Relaxed structures from a DFT study of an adlayer of CHC on Hf/N-terminated HfN(100)

They can include metastable forms and reference structures, such as a clean host or a free molecule. Learned potentials proposed many of the starting structures, and made any amorphous part.

A slab (C12H6Hf40N40), relaxed in rev-vdW-DF2 with the first 40 atoms held:
98
Lattice="10.1277 0 0 0 10.1277 0 0 0 25" pbc="T T F"
N 0.01 0 6
Hf 5.074 0 6
N 3.048 1.013 6
Hf 8.112 1.013 6
Hf 1.023 2.026 6
N 6.087 2.026 6
Hf 4.061 3.038 6
N 9.125 3.038 6
N 2.035 4.051 6
Hf 7.099 4.051 6
Hf 0.01 5.064 6
N 5.074 5.064 6
Hf 3.048 6.077 6
N 8.112 6.077 6
N 1.023 7.089 6
Hf 6.087 7.089 6
N 4.061 8.102 6
Hf 9.125 8.102 6
Hf 2.035 9.115 6
N 7.099 9.115 6
Hf 0.01 0 8.265
N 5.074 0 8.265
Hf 3.048 1.013 8.265
N 8.112 1.013 8.265
N 1.023 2.026 8.265
Hf 6.087 2.026 8.265
N 4.061 3.038 8.265
Hf 9.125 3.038 8.265
Hf 2.035 4.051 8.265
N 7.099 4.051 8.265
N 0.01 5.064 8.265
Hf 5.074 5.064 8.265
N 3.048 6.077 8.265
Hf 8.112 6.077 8.265
Hf 1.023 7.089 8.265
N 6.087 7.089 8.265
Hf 4.061 8.102 8.265
N 9.125 8.102 8.265
N 2.035 9.115 8.265
Hf 7.099 9.115 8.265
Hf 1.028 2.018 10.494
Hf 4.076 2.997 10.537
Hf 7.099 4.047 10.534
Hf 10.126 5.082 10.508
Hf 3.066 6.051 10.511
Hf 6.07 7.109 10.543
Hf 9.111 8.131 10.525
Hf 2.069 9.116 10.495
Hf 5.081 10.123 10.505
N 0.005 0.009 10.609
N 3.048 1.006 10.613
Hf 8.084 1.023 10.55
N 6.093 2.03 10.633
N 9.13 3.046 10.612
N 2.034 4.043 10.601
N 5.076 5.048 10.605
N 8.105 6.094 10.618
N 1.026 7.095 10.595
N 4.053 8.084 10.615
N 7.108 9.126 10.662
N 5.049 0.012 12.624
N 1.049 2.009 12.615
N 2.029 9.107 12.615
N 3.99 2.98 12.723
N 7.175 4.089 12.733
N 10.119 5.167 12.707
N 3.061 5.958 12.701
N 6.013 7.04 12.714
N 9.182 8.164 12.724
N 8.165 1.057 12.819
Hf 1.061 7.082 12.835
Hf 0.048 0.018 12.86
Hf 9.164 3.099 12.876
Hf 1.977 4.025 12.86
Hf 5.082 5.012 12.879
Hf 8.122 6.16 12.875
Hf 3.003 0.967 13.038
Hf 3.988 8.051 13.045
Hf 7.062 9.119 13.11
Hf 6.089 2.08 13.212
C 4.91 9.758 14.074
C 1.59 0.556 14.802
C 5.688 0.561 14.792
C 0.301 3.527 14.758
C 5.603 3.606 14.844
C 2.613 7.487 14.798
C 7.605 7.733 14.845
C 1.382 3.821 15.314
C 1.549 7.149 15.348
C 0.535 0.194 15.355
C 5.205 4.679 15.353
C 7.949 6.649 15.362
H 5.766 0.43 15.878
H 0.745 6.925 16.03
H 9.882 10.055 16.047
H 2.151 3.983 16.053
H 4.922 5.437 16.067
H 8.174 5.86 16.062

A slab (C12H6Hf40N40), relaxed in rev-vdW-DF2 with the first 40 atoms held:
98
Lattice="10.1277 0 0 0 10.1277 0 0 0 25" pbc="T T F"
N 0.01 0 6
Hf 5.074 0 6
N 3.048 1.013 6
Hf 8.112 1.013 6
Hf 1.023 2.026 6
N 6.087 2.026 6
Hf 4.061 3.038 6
N 9.125 3.038 6
N 2.035 4.051 6
Hf 7.099 4.051 6
Hf 0.01 5.064 6
N 5.074 5.064 6
Hf 3.048 6.077 6
N 8.112 6.077 6
N 1.023 7.089 6
Hf 6.087 7.089 6
N 4.061 8.102 6
Hf 9.125 8.102 6
Hf 2.035 9.115 6
N 7.099 9.115 6
Hf 0.01 0 8.265
N 5.074 0 8.265
Hf 3.048 1.013 8.265
N 8.112 1.013 8.265
N 1.023 2.026 8.265
Hf 6.087 2.026 8.265
N 4.061 3.038 8.265
Hf 9.125 3.038 8.265
Hf 2.035 4.051 8.265
N 7.099 4.051 8.265
N 0.01 5.064 8.265
Hf 5.074 5.064 8.265
N 3.048 6.077 8.265
Hf 8.112 6.077 8.265
Hf 1.023 7.089 8.265
N 6.087 7.089 8.265
Hf 4.061 8.102 8.265
N 9.125 8.102 8.265
N 2.035 9.115 8.265
Hf 7.099 9.115 8.265
Hf 1.024 2.016 10.495
Hf 4.065 3.002 10.53
Hf 7.105 4.058 10.527
Hf 0.001 5.087 10.511
Hf 3.069 6.068 10.514
Hf 6.067 7.11 10.539
Hf 9.115 8.13 10.528
Hf 2.077 9.112 10.507
Hf 5.081 10.126 10.501
N 0.007 0.009 10.614
N 3.046 1.004 10.616
Hf 8.085 1.014 10.555
N 6.094 2.038 10.645
N 9.13 3.044 10.618
N 2.032 4.048 10.598
N 5.074 5.049 10.601
N 8.105 6.093 10.613
N 1.027 7.096 10.591
N 4.061 8.091 10.601
N 7.102 9.116 10.666
N 1.048 2.009 12.616
N 2.055 9.099 12.635
N 5.028 10.108 12.62
N 3.968 3.001 12.704
N 7.176 4.102 12.717
N 10.121 5.173 12.704
N 3.06 5.971 12.698
N 6.006 7.021 12.715
N 9.195 8.162 12.721
N 8.145 1.042 12.843
Hf 1.072 7.091 12.844
Hf 0.033 0.027 12.862
Hf 9.158 3.103 12.885
Hf 1.977 4.023 12.852
Hf 5.085 5.007 12.869
Hf 8.121 6.154 12.884
Hf 3.004 0.979 13.044
Hf 6.067 2.082 13.065
Hf 7.035 9.066 13.124
Hf 4.011 8.023 13.17
C 5.254 0.307 14.074
C 1.589 0.557 14.8
C 0.309 3.527 14.758
C 5.647 3.515 14.81
C 2.533 7.445 14.819
C 7.617 7.678 14.829
C 4.955 9.256 14.781
C 1.385 3.813 15.323
C 5.23 4.579 15.327
C 0.533 0.2 15.354
C 7.963 6.596 15.355
C 1.463 7.103 15.358
H 5.085 9.257 15.869
H 0.653 6.882 16.032
H 2.162 3.978 16.052
H 4.978 5.32 16.07
H 8.173 5.822 16.078
H 9.887 10.076 16.061

A slab (C12H6Hf40N40), relaxed in rev-vdW-DF2 with the first 40 atoms held:
98
Lattice="10.1277 0 0 0 10.1277 0 0 0 25" pbc="T T F"
N 0.01 0 6
Hf 5.074 0 6
N 3.048 1.013 6
Hf 8.112 1.013 6
Hf 1.023 2.026 6
N 6.087 2.026 6
Hf 4.061 3.038 6
N 9.125 3.038 6
N 2.035 4.051 6
Hf 7.099 4.051 6
Hf 0.01 5.064 6
N 5.074 5.064 6
Hf 3.048 6.077 6
N 8.112 6.077 6
N 1.023 7.089 6
Hf 6.087 7.089 6
N 4.061 8.102 6
Hf 9.125 8.102 6
Hf 2.035 9.115 6
N 7.099 9.115 6
Hf 0.01 0 8.265
N 5.074 0 8.265
Hf 3.048 1.013 8.265
N 8.112 1.013 8.265
N 1.023 2.026 8.265
Hf 6.087 2.026 8.265
N 4.061 3.038 8.265
Hf 9.125 3.038 8.265
Hf 2.035 4.051 8.265
N 7.099 4.051 8.265
N 0.01 5.064 8.265
Hf 5.074 5.064 8.265
N 3.048 6.077 8.265
Hf 8.112 6.077 8.265
Hf 1.023 7.089 8.265
N 6.087 7.089 8.265
Hf 4.061 8.102 8.265
N 9.125 8.102 8.265
N 2.035 9.115 8.265
Hf 7.099 9.115 8.265
Hf 8.105 1.018 10.503
Hf 0.995 2.026 10.494
Hf 4.075 3.01 10.521
Hf 7.118 4.032 10.543
Hf 10.121 5.09 10.513
Hf 3.061 6.058 10.506
Hf 6.088 7.095 10.534
Hf 9.11 8.143 10.536
Hf 2.036 9.123 10.497
Hf 5.103 10.118 10.545
N 0.012 0.007 10.62
N 3.052 1.004 10.604
N 9.133 3.058 10.614
N 2.033 4.045 10.595
N 5.082 5.046 10.619
N 8.111 6.094 10.606
N 1.024 7.096 10.603
N 4.056 8.094 10.614
N 7.093 9.112 10.635
N 6.08 2.016 10.657
N 8.14 0.996 12.622
N 1.024 2.031 12.611
N 2.003 9.13 12.625
N 4.009 2.977 12.724
N 7.175 4.103 12.712
N 10.126 5.179 12.709
N 3.068 5.97 12.698
N 6.011 7.056 12.736
N 9.2 8.167 12.726
Hf 1.998 4.055 12.837
N 5.019 10.087 12.815
Hf 3.026 0.998 12.875
Hf 5.067 4.984 12.874
Hf 8.105 6.132 12.881
Hf 1.08 7.111 12.858
Hf 4.019 8.042 12.876
Hf 0.059 0.05 13.007
Hf 9.197 3.09 13.043
Hf 6.124 2.028 13.109
Hf 7.091 9.067 13.212
C 8.27 1.378 14.068
C 7.445 0.477 14.781
C 1.844 0.597 14.793
C 5.585 3.418 14.842
C 0.456 3.625 14.8
C 7.59 7.55 14.845
C 2.768 7.58 14.756
C 1.54 3.91 15.343
C 1.707 7.236 15.316
C 0.832 0.285 15.442
C 5.241 4.503 15.358
C 7.99 6.477 15.353
H 7.339 0.627 15.862
H 2.364 4.07 16.017
H 5.008 5.292 16.056
H 8.268 5.723 16.073
H 0.952 7.014 16.053
H 0.082 0.105 16.194

A slab (C12H6Hf40N40), relaxed in rev-vdW-DF2 with the first 40 atoms held:
98
Lattice="10.1277 0 0 0 10.1277 0 0 0 25" pbc="T T F"
N 0.01 0 6
Hf 5.074 0 6
N 3.048 1.013 6
Hf 8.112 1.013 6
Hf 1.023 2.026 6
N 6.087 2.026 6
Hf 4.061 3.038 6
N 9.125 3.038 6
N 2.035 4.051 6
Hf 7.099 4.051 6
Hf 0.01 5.064 6
N 5.074 5.064 6
Hf 3.048 6.077 6
N 8.112 6.077 6
N 1.023 7.089 6
Hf 6.087 7.089 6
N 4.061 8.102 6
Hf 9.125 8.102 6
Hf 2.035 9.115 6
N 7.099 9.115 6
Hf 0.01 0 8.265
N 5.074 0 8.265
Hf 3.048 1.013 8.265
N 8.112 1.013 8.265
N 1.023 2.026 8.265
Hf 6.087 2.026 8.265
N 4.061 3.038 8.265
Hf 9.125 3.038 8.265
Hf 2.035 4.051 8.265
N 7.099 4.051 8.265
N 0.01 5.064 8.265
Hf 5.074 5.064 8.265
N 3.048 6.077 8.265
Hf 8.112 6.077 8.265
Hf 1.023 7.089 8.265
N 6.087 7.089 8.265
Hf 4.061 8.102 8.265
N 9.125 8.102 8.265
N 2.035 9.115 8.265
Hf 7.099 9.115 8.265
Hf 8.081 1.011 10.543
Hf 1.011 2.026 10.491
Hf 4.067 3 10.54
Hf 7.09 4.046 10.54
Hf 10.123 5.086 10.507
Hf 3.074 6.066 10.519
Hf 6.079 7.107 10.545
Hf 9.113 8.13 10.518
Hf 2.065 9.118 10.493
Hf 5.081 10.122 10.501
N 0.008 0.009 10.596
N 3.039 1.011 10.61
N 9.122 3.046 10.624
N 2.03 4.054 10.596
N 5.071 5.049 10.618
N 8.105 6.087 10.613
N 1.03 7.097 10.598
N 4.062 8.088 10.627
N 7.104 9.117 10.635
N 6.094 2.026 10.659
N 1.017 2.037 12.62
N 2.043 9.102 12.607
N 5.065 10.087 12.619
N 3.965 3.008 12.702
N 7.152 4.066 12.738
N 10.117 5.172 12.694
N 3.073 6.005 12.707
N 6.017 7.053 12.735
N 9.208 8.152 12.723
N 8.16 1.031 12.82
Hf 1.08 7.097 12.843
Hf 0.028 0.027 12.856
Hf 9.154 3.095 12.902
Hf 1.973 4.042 12.851
Hf 5.076 4.979 12.906
Hf 8.125 6.133 12.87
Hf 2.973 0.978 13.011
Hf 4.021 8.083 13.04
Hf 6.055 1.997 13.123
Hf 7.128 9.067 13.206
C 4.724 0.178 14.062
C 1.179 0.43 14.778
C 5.626 3.423 14.841
C 0.299 3.577 14.764
C 2.672 7.568 14.813
C 7.69 7.566 14.847
C 5.9 10.023 14.791
C 1.361 3.927 15.318
C 5.196 4.492 15.341
C 1.593 7.257 15.35
C 8.036 6.484 15.367
C 2.147 0.73 15.491
H 5.883 0.044 15.877
H 2.123 4.149 16.047
H 0.769 7.081 16.022
H 4.961 5.218 16.105
H 8.251 5.681 16.053
H 2.879 0.906 16.259

A slab (C14H7Hf40N40), relaxed in rev-vdW-DF2 with the first 40 atoms held:
101
Lattice="10.1277 0 0 0 10.1277 0 0 0 25" pbc="T T F"
N 0.01 0 6
Hf 5.074 0 6
N 3.048 1.013 6
Hf 8.112 1.013 6
Hf 1.023 2.026 6
N 6.087 2.026 6
Hf 4.061 3.038 6
N 9.125 3.038 6
N 2.035 4.051 6
Hf 7.099 4.051 6
Hf 0.01 5.064 6
N 5.074 5.064 6
Hf 3.048 6.077 6
N 8.112 6.077 6
N 1.023 7.089 6
Hf 6.087 7.089 6
N 4.061 8.102 6
Hf 9.125 8.102 6
Hf 2.035 9.115 6
N 7.099 9.115 6
Hf 0.01 0 8.265
N 5.074 0 8.265
Hf 3.048 1.013 8.265
N 8.112 1.013 8.265
N 1.023 2.026 8.265
Hf 6.087 2.026 8.265
N 4.061 3.038 8.265
Hf 9.125 3.038 8.265
Hf 2.035 4.051 8.265
N 7.099 4.051 8.265
N 0.01 5.064 8.265
Hf 5.074 5.064 8.265
N 3.048 6.077 8.265
Hf 8.112 6.077 8.265
Hf 1.023 7.089 8.265
N 6.087 7.089 8.265
Hf 4.061 8.102 8.265
N 9.125 8.102 8.265
N 2.035 9.115 8.265
Hf 7.099 9.115 8.265
Hf 5.097 0.011 10.528
Hf 8.087 1.002 10.53
Hf 0.982 2.015 10.509
Hf 4.062 3.005 10.532
Hf 7.104 4.023 10.541
Hf 10.119 5.064 10.508
Hf 3.067 6.076 10.509
Hf 6.082 7.116 10.54
Hf 9.123 8.134 10.53
Hf 2.075 9.125 10.505
N 3.04 1.015 10.611
N 6.08 2.033 10.594
N 9.11 3.045 10.641
N 2.028 4.051 10.607
N 5.077 5.054 10.613
N 8.108 6.086 10.611
N 1.03 7.091 10.605
N 4.076 8.094 10.638
N 7.104 9.107 10.595
N 0.017 10.126 10.6
N 1.005 2.05 12.63
N 2.064 9.093 12.619
N 5.127 0.045 12.655
N 8.057 0.974 12.66
N 3.968 3.02 12.71
N 7.126 4.083 12.729
N 10.11 5.143 12.705
N 3.076 6.002 12.715
N 6.061 7.055 12.726
N 9.214 8.114 12.709
Hf 1.96 4.04 12.833
Hf 1.101 7.103 12.835
Hf 5.049 5.034 12.857
Hf 8.138 6.105 12.855
Hf 0.055 0.011 13.001
Hf 2.995 0.992 13.002
Hf 9.14 3.043 13.095
Hf 4.05 8.098 13.093
Hf 6.077 2.135 13.317
Hf 7.114 9.002 13.315
C 4.668 0.101 14.079
C 8.523 0.915 14.095
C 1.356 0.451 14.805
C 7.677 1.742 14.836
C 0.378 3.629 14.832
C 2.667 7.559 14.834
C 5.52 9.412 14.829
C 5.388 3.67 14.895
C 7.788 7.463 14.893
C 1.448 3.967 15.367
C 5.06 4.762 15.398
C 8.117 6.371 15.396
C 1.575 7.289 15.365
C 2.296 0.789 15.533
H 7.872 1.858 15.908
H 5.33 9.297 15.902
H 2.273 4.196 16.02
H 8.366 5.531 16.022
H 4.816 5.603 16.026
H 0.728 7.132 16.012
H 3.031 1.011 16.286

A slab (C14H7Hf40N40), relaxed in rev-vdW-DF2 with the first 40 atoms held:
101
Lattice="10.1277 0 0 0 10.1277 0 0 0 25" pbc="T T F"
N 0.01 0 6
Hf 5.074 0 6
N 3.048 1.013 6
Hf 8.112 1.013 6
Hf 1.023 2.026 6
N 6.087 2.026 6
Hf 4.061 3.038 6
N 9.125 3.038 6
N 2.035 4.051 6
Hf 7.099 4.051 6
Hf 0.01 5.064 6
N 5.074 5.064 6
Hf 3.048 6.077 6
N 8.112 6.077 6
N 1.023 7.089 6
Hf 6.087 7.089 6
N 4.061 8.102 6
Hf 9.125 8.102 6
Hf 2.035 9.115 6
N 7.099 9.115 6
Hf 0.01 0 8.265
N 5.074 0 8.265
Hf 3.048 1.013 8.265
N 8.112 1.013 8.265
N 1.023 2.026 8.265
Hf 6.087 2.026 8.265
N 4.061 3.038 8.265
Hf 9.125 3.038 8.265
Hf 2.035 4.051 8.265
N 7.099 4.051 8.265
N 0.01 5.064 8.265
Hf 5.074 5.064 8.265
N 3.048 6.077 8.265
Hf 8.112 6.077 8.265
Hf 1.023 7.089 8.265
N 6.087 7.089 8.265
Hf 4.061 8.102 8.265
N 9.125 8.102 8.265
N 2.035 9.115 8.265
Hf 7.099 9.115 8.265
Hf 8.088 1.021 10.524
Hf 0.997 2.023 10.516
Hf 4.068 2.995 10.537
Hf 7.109 4.025 10.54
Hf 10.114 5.066 10.511
Hf 3.051 6.054 10.511
Hf 6.07 7.091 10.529
Hf 9.12 8.141 10.519
Hf 2.061 9.135 10.516
Hf 5.097 10.125 10.53
N 0.017 0.007 10.624
N 3.05 1.015 10.62
N 6.081 2.03 10.584
N 9.124 3.047 10.607
N 2.028 4.045 10.605
N 5.074 5.042 10.612
N 8.107 6.093 10.609
N 1.029 7.098 10.596
N 4.054 8.087 10.632
N 7.099 9.101 10.633
N 8.127 1.037 12.636
N 1.009 2.027 12.649
N 2.024 9.131 12.633
N 5.129 0.001 12.663
N 3.982 3.022 12.715
N 7.164 4.124 12.722
N 10.108 5.166 12.707
N 3.066 5.965 12.706
N 6.013 7.024 12.711
N 9.203 8.147 12.7
Hf 1.977 4.042 12.862
Hf 5.065 5.001 12.882
Hf 8.108 6.127 12.859
Hf 1.056 7.107 12.857
Hf 0.045 0.031 13.002
Hf 4.014 8.033 13.004
Hf 3.028 0.988 13.079
Hf 7.132 9.044 13.12
Hf 9.15 3.12 13.171
Hf 6.086 2.096 13.397
C 7.997 0.711 14.093
C 4.807 9.789 14.083
C 1.659 0.543 14.847
C 4.838 0.846 14.827
C 8.206 1.922 14.797
C 0.511 3.659 14.825
C 2.244 7.395 14.785
C 7.609 7.596 14.84
C 5.601 3.726 14.903
C 1.6 3.936 15.364
C 5.189 4.788 15.407
C 8.059 6.555 15.361
C 0.701 0.086 15.487
C 3.233 7.714 15.467
H 4.566 0.818 15.887
H 8.13 1.912 15.889
H 2.425 4.103 16.038
H 8.377 5.787 16.047
H 4.908 5.601 16.053
H 3.906 8.065 16.23
H 10.091 9.878 16.196

A slab (C14H7Hf40N40), relaxed in rev-vdW-DF2 with the first 40 atoms held:
101
Lattice="10.1277 0 0 0 10.1277 0 0 0 25" pbc="T T F"
N 0.01 0 6
Hf 5.074 0 6
N 3.048 1.013 6
Hf 8.112 1.013 6
Hf 1.023 2.026 6
N 6.087 2.026 6
Hf 4.061 3.038 6
N 9.125 3.038 6
N 2.035 4.051 6
Hf 7.099 4.051 6
Hf 0.01 5.064 6
N 5.074 5.064 6
Hf 3.048 6.077 6
N 8.112 6.077 6
N 1.023 7.089 6
Hf 6.087 7.089 6
N 4.061 8.102 6
Hf 9.125 8.102 6
Hf 2.035 9.115 6
N 7.099 9.115 6
Hf 0.01 0 8.265
N 5.074 0 8.265
Hf 3.048 1.013 8.265
N 8.112 1.013 8.265
N 1.023 2.026 8.265
Hf 6.087 2.026 8.265
N 4.061 3.038 8.265
Hf 9.125 3.038 8.265
Hf 2.035 4.051 8.265
N 7.099 4.051 8.265
N 0.01 5.064 8.265
Hf 5.074 5.064 8.265
N 3.048 6.077 8.265
Hf 8.112 6.077 8.265
Hf 1.023 7.089 8.265
N 6.087 7.089 8.265
Hf 4.061 8.102 8.265
N 9.125 8.102 8.265
N 2.035 9.115 8.265
Hf 7.099 9.115 8.265
Hf 5.101 0.006 10.526
Hf 8.088 1.019 10.527
Hf 0.999 2.01 10.513
Hf 4.068 2.996 10.53
Hf 7.106 4.028 10.537
Hf 10.113 5.059 10.511
Hf 3.053 6.064 10.5
Hf 6.079 7.105 10.521
Hf 9.131 8.134 10.519
Hf 2.078 9.133 10.508
N 3.053 1.014 10.618
N 6.082 2.036 10.579
N 9.117 3.045 10.643
N 2.026 4.044 10.61
N 5.074 5.049 10.601
N 8.11 6.093 10.623
N 1.026 7.089 10.606
N 4.062 8.088 10.62
N 7.11 9.106 10.644
N 0.021 10.126 10.619
N 1.027 2.018 12.638
N 2.058 9.111 12.638
N 5.132 0.024 12.66
N 8.049 1.017 12.658
N 3.977 3.029 12.709
N 7.144 4.123 12.724
N 10.1 5.136 12.718
N 3.055 5.972 12.692
N 6.033 7.061 12.707
N 9.2 8.142 12.7
Hf 1.959 4.026 12.85
Hf 5.045 5.056 12.834
Hf 1.076 7.09 12.839
Hf 8.129 6.122 12.873
Hf 0.085 0.018 12.999
Hf 4.013 8.054 13.03
Hf 3.064 0.991 13.075
Hf 9.119 3.057 13.094
Hf 7.128 9.04 13.094
Hf 6.032 2.195 13.407
C 8.461 0.871 14.076
C 4.902 9.786 14.096
C 1.741 0.563 14.844
C 0.377 3.585 14.829
C 2.659 7.491 14.797
C 7.624 7.645 14.844
C 5.013 0.823 14.868
C 7.695 1.747 14.861
C 5.435 3.878 14.896
C 1.583 7.175 15.34
C 1.473 3.845 15.36
C 5.058 4.94 15.418
C 8.005 6.583 15.377
C 0.766 0.211 15.522
H 4.815 0.756 15.943
H 7.9 1.808 15.935
H 2.305 4.007 16.027
H 4.761 5.788 16.012
H 0.777 6.972 16.025
H 8.248 5.792 16.069
H 0.014 10.117 16.257

A slab (C14H7Hf40N40), relaxed in rev-vdW-DF2 with the first 40 atoms held:
101
Lattice="10.1277 0 0 0 10.1277 0 0 0 25" pbc="T T F"
N 0.01 0 6
Hf 5.074 0 6
N 3.048 1.013 6
Hf 8.112 1.013 6
Hf 1.023 2.026 6
N 6.087 2.026 6
Hf 4.061 3.038 6
N 9.125 3.038 6
N 2.035 4.051 6
Hf 7.099 4.051 6
Hf 0.01 5.064 6
N 5.074 5.064 6
Hf 3.048 6.077 6
N 8.112 6.077 6
N 1.023 7.089 6
Hf 6.087 7.089 6
N 4.061 8.102 6
Hf 9.125 8.102 6
Hf 2.035 9.115 6
N 7.099 9.115 6
Hf 0.01 0 8.265
N 5.074 0 8.265
Hf 3.048 1.013 8.265
N 8.112 1.013 8.265
N 1.023 2.026 8.265
Hf 6.087 2.026 8.265
N 4.061 3.038 8.265
Hf 9.125 3.038 8.265
Hf 2.035 4.051 8.265
N 7.099 4.051 8.265
N 0.01 5.064 8.265
Hf 5.074 5.064 8.265
N 3.048 6.077 8.265
Hf 8.112 6.077 8.265
Hf 1.023 7.089 8.265
N 6.087 7.089 8.265
Hf 4.061 8.102 8.265
N 9.125 8.102 8.265
N 2.035 9.115 8.265
Hf 7.099 9.115 8.265
Hf 8.092 1.017 10.515
Hf 0.999 2.009 10.503
Hf 4.073 2.999 10.521
Hf 7.114 4.043 10.529
Hf 0.001 5.09 10.505
Hf 3.069 6.073 10.509
Hf 6.072 7.11 10.54
Hf 9.11 8.152 10.539
Hf 2.063 9.121 10.516
Hf 5.1 10.12 10.52
N 0.011 0.002 10.639
N 3.045 1.007 10.617
N 6.089 2.032 10.637
N 9.136 3.058 10.618
N 2.034 4.045 10.606
N 5.076 5.043 10.612
N 8.11 6.1 10.612
N 1.024 7.1 10.605
N 4.059 8.092 10.615
N 7.098 9.11 10.596
N 8.084 0.999 12.64
N 1.038 2.01 12.624
N 4.006 2.987 12.705
N 7.17 4.113 12.709
N 10.126 5.186 12.701
N 3.072 5.963 12.699
N 6.009 7.004 12.72
N 9.181 8.158 12.734
N 2.029 9.122 12.652
N 5.08 10.095 12.654
Hf 1.991 4.043 12.841
Hf 5.074 4.996 12.857
Hf 8.118 6.137 12.871
Hf 1.072 7.106 12.853
Hf 3.005 1.002 12.991
Hf 9.185 3.117 13.001
Hf 0.02 0.049 13.052
Hf 4.013 8 13.147
Hf 6.097 2.058 13.179
Hf 7.071 9.033 13.371
C 5.104 0.269 14.113
C 8.355 1.4 14.072
C 1.753 0.585 14.834
C 0.424 3.615 14.782
C 2.552 7.421 14.806
C 4.89 9.202 14.809
C 7.925 0.337 14.864
C 5.595 3.54 14.863
C 7.6 7.411 14.901
C 1.514 3.838 15.343
C 5.183 4.598 15.378
C 8.012 6.345 15.398
C 1.476 7.12 15.357
C 0.839 0.16 15.552
H 4.919 9.222 15.903
H 7.989 0.448 15.954
H 2.337 3.958 16.028
H 4.908 5.401 16.042
H 8.291 5.521 16.034
H 0.668 6.91 16.038
H 0.159 9.999 16.332

A slab (C16H8Hf40N40), relaxed in rev-vdW-DF2 with the first 40 atoms held:
104
Lattice="10.1277 0 0 0 10.1277 0 0 0 25" pbc="T T F"
N 0.01 0 6
Hf 5.074 0 6
N 3.048 1.013 6
Hf 8.112 1.013 6
Hf 1.023 2.026 6
N 6.087 2.026 6
Hf 4.061 3.038 6
N 9.125 3.038 6
N 2.035 4.051 6
Hf 7.099 4.051 6
Hf 0.01 5.064 6
N 5.074 5.064 6
Hf 3.048 6.077 6
N 8.112 6.077 6
N 1.023 7.089 6
Hf 6.087 7.089 6
N 4.061 8.102 6
Hf 9.125 8.102 6
Hf 2.035 9.115 6
N 7.099 9.115 6
Hf 0.01 0 8.265
N 5.074 0 8.265
Hf 3.048 1.013 8.265
N 8.112 1.013 8.265
N 1.023 2.026 8.265
Hf 6.087 2.026 8.265
N 4.061 3.038 8.265
Hf 9.125 3.038 8.265
Hf 2.035 4.051 8.265
N 7.099 4.051 8.265
N 0.01 5.064 8.265
Hf 5.074 5.064 8.265
N 3.048 6.077 8.265
Hf 8.112 6.077 8.265
Hf 1.023 7.089 8.265
N 6.087 7.089 8.265
Hf 4.061 8.102 8.265
N 9.125 8.102 8.265
N 2.035 9.115 8.265
Hf 7.099 9.115 8.265
Hf 5.042 0.016 10.535
N 3.049 1.013 10.493
Hf 8.11 1.011 10.531
Hf 1.057 2.012 10.529
Hf 4.056 3 10.536
Hf 7.102 4.077 10.528
Hf 10.097 5.067 10.53
Hf 3.047 6.076 10.529
N 8.112 6.074 10.517
Hf 6.127 7.084 10.526
Hf 9.124 8.071 10.519
Hf 2.042 9.153 10.532
N 0.005 0.004 10.593
N 6.093 2.022 10.597
N 9.117 3.035 10.583
N 2.037 4.054 10.613
N 5.068 5.071 10.604
N 1.028 7.081 10.605
N 4.061 8.1 10.611
N 7.108 9.118 10.599
N 0.95 2.08 12.697
N 4.101 3.112 12.71
N 7.07 4.026 12.705
N 0.017 5.043 12.717
N 6.074 7.115 12.707
N 9.159 8.137 12.683
N 1.994 9.043 12.706
N 5.147 10.07 12.704
N 8.116 1.012 12.797
N 3.045 6.08 12.785
Hf 0.126 0.055 12.926
Hf 5.976 1.963 12.948
Hf 9.064 3.068 12.862
Hf 2.073 3.97 12.881
Hf 5.14 5.103 12.851
Hf 0.956 7.041 12.853
Hf 4.016 8.187 12.868
Hf 7.164 9.058 12.859
Hf 8.102 6.093 13.751
Hf 3.061 1.041 14.083
C 0.895 0.366 14.976
C 5.185 1.733 14.979
C 2.358 3.043 15.001
C 8.827 3.825 14.956
C 6.266 5.467 14.969
C 9.914 6.795 14.965
C 7.543 7.947 14.966
C 3.715 9.156 15.005
C 1.918 4.123 15.426
C 5.221 4.972 15.414
C 0.827 7.297 15.415
C 4.159 8.084 15.442
C 7.237 9.06 15.418
H 4.385 4.505 15.909
H 1.491 4.978 15.924
H 4.59 7.226 15.93
H 1.655 7.783 15.904
H 6.965 9.967 15.934
C 1.607 0.68 15.971
C 4.393 1.517 15.954
C 8.609 4.515 15.96
H 8.443 4.99 16.91
H 1.758 0.833 17.032
H 4.249 1.523 17.031
